Relaxed structures from a DFT study of one Ni atom on free-standing monolayer 1H-MoS2 with one S vacancy in the upper face

They can include metastable forms and reference structures, such as a clean host or a free molecule. Learned potentials proposed many of the starting structures, and made any amorphous part.

A slab (Mo27NiS53, net moment 2 μB), relaxed in r2SCAN+rVV10:
81
Lattice="14.2758 8.2421 0 -14.2758 8.2421 0 0 0 17" pbc="T T F"
Ni -1.635 0.943 6.41
S -1.592 2.816 7.336
S -14.232 8.216 7.299
S 11.04 8.211 7.335
S 1.613 2.74 7.399
S -4.768 2.752 7.446
S 0.01 5.515 7.447
S -11.1 8.266 7.407
S -4.772 13.716 7.447
S -1.567 13.716 7.399
S 1.567 13.721 7.407
S -9.517 5.494 7.452
S -6.347 5.5 7.469
S -3.181 5.505 7.461
S 3.179 5.497 7.467
S 6.341 5.493 7.473
S -7.932 8.246 7.469
S -4.761 8.244 7.481
S -1.587 8.245 7.473
S 1.59 8.247 7.475
S 4.755 8.242 7.48
S 7.917 8.243 7.461
S -9.509 10.991 7.464
S -6.348 10.983 7.475
S -3.172 10.982 7.467
S 0.002 10.98 7.464
S 3.168 10.987 7.469
S 6.338 10.988 7.469
Mo -1.528 0.881 8.909
Mo 1.538 0.894 8.91
Mo -0.005 14.703 8.91
Mo -3.173 3.65 8.992
Mo 0.018 3.64 8.956
Mo 3.167 3.648 9.005
Mo -6.345 3.663 9.016
Mo 6.344 3.661 9.03
Mo -11.137 6.429 8.969
Mo -7.942 6.414 9.02
Mo -4.759 6.408 9.03
Mo -1.584 6.403 9.016
Mo 1.588 6.407 9.022
Mo 4.757 6.407 9.033
Mo 7.938 6.411 9.016
Mo -9.536 9.158 9.011
Mo -6.352 9.156 9.035
Mo -3.171 9.16 9.033
Mo 0.001 9.159 9.03
Mo 3.17 9.164 9.035
Mo 6.346 9.158 9.03
Mo 9.528 9.164 8.992
Mo -4.755 11.904 9.022
Mo -1.576 11.916 9.005
Mo 1.576 11.92 9.011
Mo 4.75 11.912 9.02
Mo -3.144 14.648 8.956
S -1.532 2.658 10.486
S 1.536 2.668 10.514
S -11.205 8.242 10.52
S 11.206 8.238 10.486
S -1.543 13.819 10.514
S 1.535 13.823 10.52
S -4.742 2.737 10.558
S 4.743 2.739 10.575
S -9.558 5.518 10.555
S -6.353 5.491 10.578
S -3.161 5.469 10.57
S 0.002 5.453 10.552
S 3.163 5.473 10.578
S 6.355 5.497 10.583
S -7.957 8.24 10.58
S -4.759 8.24 10.59
S -1.583 8.231 10.583
S 1.584 8.237 10.586
S 4.76 8.243 10.59
S 7.958 8.244 10.57
S -6.342 10.993 10.586
S -3.159 11.008 10.578
S -0.001 11.006 10.575
S 3.16 11.012 10.58
S 6.343 10.998 10.578
S -4.723 13.755 10.552

A slab (Mo27NiS53, net moment 2 μB), relaxed in r2SCAN+rVV10:
81
Lattice="14.2758 8.2421 0 -14.2758 8.2421 0 0 0 17" pbc="T T F"
Ni 12.642 7.3 6.556
S 0.114 0.065 7.055
S 10.994 8.375 7.114
S -1.525 13.577 7.114
S -1.606 2.779 7.204
S 1.624 2.758 7.241
S 9.483 5.475 7.243
S -11.076 8.27 7.241
S 1.604 13.704 7.204
S -4.793 2.785 7.302
S 4.767 2.753 7.309
S -9.503 5.489 7.298
S -6.351 5.504 7.329
S -3.182 5.503 7.315
S 0.002 5.51 7.297
S 3.177 5.498 7.319
S 6.329 5.494 7.31
S -7.926 8.245 7.319
S -4.763 8.232 7.332
S -1.588 8.231 7.326
S 1.591 8.233 7.329
S 4.747 8.243 7.333
S 7.891 8.258 7.297
S -3.179 10.948 7.296
S 0.015 10.942 7.303
S -6.353 10.977 7.31
S 3.174 10.977 7.315
S 6.334 10.995 7.326
Mo -1.536 0.916 8.66
Mo 1.555 0.898 8.738
Mo 11.125 6.423 8.704
Mo 0.026 14.696 8.66
Mo -3.167 3.649 8.84
Mo 0.001 3.63 8.796
Mo -11.131 6.428 8.796
Mo 7.935 6.417 8.838
Mo 9.503 9.178 8.829
Mo -4.751 11.906 8.838
Mo -1.577 11.884 8.829
Mo 1.576 11.918 8.84
Mo -6.357 3.673 8.881
Mo 3.171 3.651 8.856
Mo 6.346 3.664 8.869
Mo -7.943 6.418 8.876
Mo -4.761 6.404 8.889
Mo -1.587 6.395 8.872
Mo 1.586 6.397 8.876
Mo 4.756 6.408 8.883
Mo -3.173 9.149 8.88
Mo 0.002 9.143 8.881
Mo -9.529 9.163 8.856
Mo -6.349 9.158 8.883
Mo 3.165 9.159 8.889
Mo 6.337 9.162 8.88
Mo 4.745 11.913 8.873
S -1.532 2.629 10.326
S 9.584 5.534 10.343
S 11.213 8.233 10.251
S -1.539 13.837 10.251
S 1.51 13.844 10.327
S 1.532 2.66 10.352
S 4.75 2.743 10.422
S -0.002 5.435 10.401
S -6.36 5.5 10.442
S -3.162 5.459 10.427
S 3.165 5.47 10.432
S 6.368 5.501 10.42
S -11.206 8.24 10.352
S -7.956 8.249 10.432
S -4.761 8.241 10.443
S -1.586 8.226 10.437
S 1.582 8.227 10.442
S 4.756 8.242 10.443
S 7.956 8.24 10.408
S -6.328 11.007 10.42
S -3.163 11.013 10.408
S -0.003 11.006 10.411
S 3.146 11.017 10.427
S 6.331 10.998 10.437
S 9.53 10.979 10.41
S 4.706 13.765 10.402

A slab (Mo27NiS53, net moment 2 μB), relaxed in r2SCAN+rVV10:
81
Lattice="14.2758 8.2421 0 -14.2758 8.2421 0 0 0 17" pbc="T T F"
Ni -0.001 1.885 6.557
S -1.757 2.774 7.114
S 1.755 2.774 7.114
S -0.001 16.353 7.054
S -0.001 5.531 7.243
S -11.068 8.241 7.203
S 11.066 8.241 7.203
S -1.577 13.697 7.241
S 1.575 13.697 7.241
S -6.356 5.5 7.325
S -3.207 5.519 7.296
S 3.205 5.519 7.296
S 6.354 5.5 7.325
S -7.921 8.245 7.315
S -4.767 8.249 7.332
S 4.764 8.249 7.332
S 7.919 8.245 7.315
S -1.595 8.253 7.31
S 1.592 8.253 7.31
S -9.469 10.999 7.302
S -6.335 10.988 7.329
S -3.173 10.981 7.318
S -0.001 10.977 7.308
S 3.171 10.982 7.318
S 6.333 10.988 7.328
S 9.467 10.999 7.302
S -4.771 13.726 7.297
S 4.769 13.726 7.297
Mo -0.001 3.637 8.705
Mo -12.716 9.113 8.66
Mo 12.714 9.113 8.661
Mo -0.001 14.687 8.737
Mo -3.197 3.663 8.829
Mo 3.195 3.664 8.829
Mo -1.591 6.401 8.838
Mo 1.588 6.401 8.838
Mo -9.534 9.159 8.84
Mo 9.532 9.159 8.84
Mo -3.144 14.666 8.795
Mo 3.142 14.666 8.795
Mo -7.945 6.417 8.872
Mo -4.767 6.414 8.88
Mo 4.765 6.414 8.88
Mo 7.943 6.417 8.872
Mo -6.351 9.162 8.888
Mo -3.172 9.159 8.882
Mo -0.001 9.154 8.868
Mo 3.17 9.159 8.882
Mo 6.349 9.162 8.888
Mo -7.917 11.909 8.88
Mo -4.747 11.91 8.875
Mo -1.577 11.91 8.855
Mo 1.575 11.911 8.855
Mo 4.745 11.91 8.875
Mo 7.915 11.909 8.88
S -1.525 2.655 10.252
S 1.522 2.655 10.252
S -0.001 5.416 10.343
S -11.235 8.252 10.326
S 11.233 8.252 10.326
S -4.744 2.74 10.41
S 4.742 2.74 10.41
S -9.569 5.525 10.401
S -6.36 5.501 10.437
S -3.159 5.473 10.408
S 3.156 5.473 10.408
S 6.358 5.501 10.437
S 9.567 5.525 10.401
S -7.969 8.249 10.426
S -4.76 8.242 10.443
S -1.581 8.217 10.42
S 1.578 8.217 10.42
S 4.758 8.242 10.443
S 7.967 8.249 10.426
S -6.334 10.998 10.442
S -3.155 11.006 10.431
S -0.001 10.997 10.421
S 3.153 11.006 10.431
S 6.332 10.998 10.441
S -1.538 13.825 10.351
S 1.535 13.825 10.351

A slab (Mo27NiS53, net moment 2 μB), relaxed in r2SCAN+rVV10:
81
Lattice="14.2758 8.2421 0 -14.2758 8.2421 0 0 0 17" pbc="T T F"
S -0.002 0.001 6.883
S -1.599 2.759 6.908
S 1.597 2.759 6.906
S -11.089 8.247 6.906
S 11.086 8.248 6.908
S -1.592 13.721 6.907
S 1.589 13.721 6.905
S -4.763 2.748 6.967
S 4.76 2.748 6.966
S -6.343 5.494 6.974
S -3.177 5.497 6.97
S -0.001 5.506 6.959
S 3.175 5.497 6.969
S 6.341 5.494 6.974
S 9.507 5.489 6.959
S -7.929 8.243 6.969
S -4.76 8.241 6.981
S -1.589 8.245 6.975
S 1.587 8.245 6.974
S 4.758 8.242 6.981
S 7.926 8.243 6.971
S -6.347 10.986 6.974
S -3.174 10.986 6.97
S -0.001 10.987 6.967
S 3.172 10.985 6.97
S 6.345 10.986 6.975
S 4.766 13.731 6.958
Mo -1.577 0.91 8.428
Mo 1.575 0.911 8.426
Mo -0.001 14.664 8.426
Mo -0.001 3.642 8.482
Mo -3.165 3.654 8.512
Mo 3.162 3.653 8.512
Mo 6.342 3.661 8.529
Mo -11.124 6.421 8.481
Mo -7.936 6.412 8.524
Mo -4.758 6.406 8.533
Mo -1.588 6.407 8.524
Mo 1.586 6.407 8.524
Mo 4.756 6.407 8.534
Mo 7.933 6.411 8.525
Mo 11.12 6.422 8.482
Mo -9.532 9.154 8.512
Mo -6.35 9.157 8.533
Mo -3.172 9.161 8.534
Mo -0.001 9.16 8.529
Mo 3.17 9.161 8.534
Mo 6.348 9.157 8.534
Mo 9.529 9.155 8.513
Mo -4.757 11.907 8.524
Mo -1.584 11.919 8.513
Mo 1.581 11.919 8.512
Mo 4.755 11.906 8.524
Mo 7.931 11.904 8.53
S -1.546 2.682 10.035
S 1.544 2.681 10.034
S -11.184 8.239 10.034
S 11.18 8.24 10.035
S -1.55 13.807 10.034
S 1.548 13.807 10.034
S -4.747 2.74 10.075
S 4.744 2.739 10.073
S -9.545 5.509 10.062
S -6.351 5.494 10.086
S -3.165 5.479 10.081
S -0.001 5.466 10.062
S 3.163 5.478 10.081
S 6.348 5.493 10.086
S 9.542 5.509 10.063
S -7.951 8.242 10.081
S -4.76 8.241 10.089
S -1.585 8.239 10.086
S 1.583 8.238 10.086
S 4.758 8.241 10.09
S 7.949 8.242 10.082
S -6.344 10.993 10.086
S -3.164 11.005 10.081
S -0.001 11.005 10.074
S 3.161 11.005 10.081
S 6.341 10.993 10.086
Ni 0.001 16.48 10.117

A slab (Mo27NiS53, net moment 2 μB), relaxed in r2SCAN+rVV10:
81
Lattice="14.2758 8.2421 0 -14.2758 8.2421 0 0 0 17" pbc="T T F"
Ni -0.001 14.605 6.41
S -0.001 0.058 7.298
S -1.644 13.706 7.337
S 1.643 13.706 7.336
S -1.61 2.747 7.407
S 1.608 2.747 7.407
S -9.495 5.502 7.447
S 9.493 5.502 7.447
S -11.097 8.277 7.399
S 11.095 8.277 7.399
S -0.001 10.988 7.448
S -4.766 2.762 7.464
S 4.764 2.763 7.464
S -6.339 5.505 7.475
S -3.177 5.501 7.469
S -0.001 5.504 7.452
S 3.175 5.501 7.469
S 6.337 5.504 7.475
S -4.761 8.248 7.481
S -1.591 8.246 7.47
S 1.589 8.247 7.47
S 4.759 8.248 7.481
S -7.927 8.256 7.468
S 7.924 8.255 7.467
S -6.348 10.996 7.474
S -3.179 10.986 7.462
S 3.177 10.986 7.462
S 6.346 10.996 7.473
Mo -1.545 0.894 8.91
Mo 1.543 0.894 8.91
Mo -0.001 14.729 8.91
Mo -0.001 3.634 8.969
Mo -6.344 3.672 9.029
Mo -3.165 3.656 9.01
Mo 3.163 3.656 9.01
Mo 6.342 3.672 9.029
Mo -11.115 6.446 8.957
Mo -7.933 6.423 9.022
Mo -4.755 6.414 9.035
Mo -1.585 6.408 9.02
Mo 1.583 6.408 9.02
Mo 4.753 6.415 9.035
Mo 7.931 6.423 9.022
Mo 11.113 6.446 8.957
Mo -9.533 9.17 9.005
Mo -6.349 9.168 9.033
Mo -3.172 9.168 9.031
Mo -0.001 9.167 9.017
Mo 3.17 9.168 9.03
Mo 6.347 9.167 9.033
Mo 9.531 9.17 9.005
Mo -4.755 11.92 9.017
Mo -1.576 11.92 8.994
Mo 1.574 11.92 8.993
Mo 4.753 11.92 9.016
S -1.537 2.668 10.52
S 1.535 2.668 10.52
S -11.198 8.248 10.514
S 11.196 8.248 10.514
S -1.538 13.837 10.487
S 1.536 13.837 10.487
S -4.745 2.746 10.575
S 4.743 2.747 10.575
S -9.552 5.525 10.552
S -6.351 5.504 10.586
S -3.159 5.481 10.58
S -0.001 5.457 10.555
S 3.157 5.482 10.58
S 6.348 5.504 10.586
S 9.55 5.526 10.552
S -1.581 8.245 10.579
S 1.579 8.245 10.579
S -7.956 8.254 10.578
S -4.758 8.252 10.59
S 4.756 8.252 10.59
S 7.953 8.254 10.578
S -6.339 11.006 10.583
S -3.158 11.021 10.571
S -0.001 11.018 10.56
S 3.156 11.021 10.571
S 6.337 11.006 10.583
